Relaxed point defects in CrAlGe (Fdd2)

Each is one defect in a periodic cell, named by the atoms that it adds and removes. Nearby atoms may have rearranged, and its site needn't be the most stable one. Unless it was free, the lattice is the bulk crystal's, which may come from another functional.

One interstitial H atom (Al4Cr4Ge4H, net moment 3 μB), relaxed in r2SCAN with the lattice free:
13
Lattice="2.3753 0.0421 4.1386 2.3373 -4.3482 -0.0228 9.4951 0.0792 0.0037" pbc="T T T"
Al 10.682 -2.236 0.675
Al 5.947 -2.245 0.818
Ge 2.341 -0.133 1.342
Ge 7.191 -0.082 1.299
Cr 3.553 -2.3 2.018
Cr 8.311 -2.286 2.027
Al 4.677 -0.107 2.618
Al 9.508 -0.079 2.692
H 8.246 -3.264 3.418
Ge 10.736 -2.224 3.423
Ge 5.897 -2.234 3.483
Cr 7.151 -0.047 4.07
Cr 11.879 -0.025 4.08
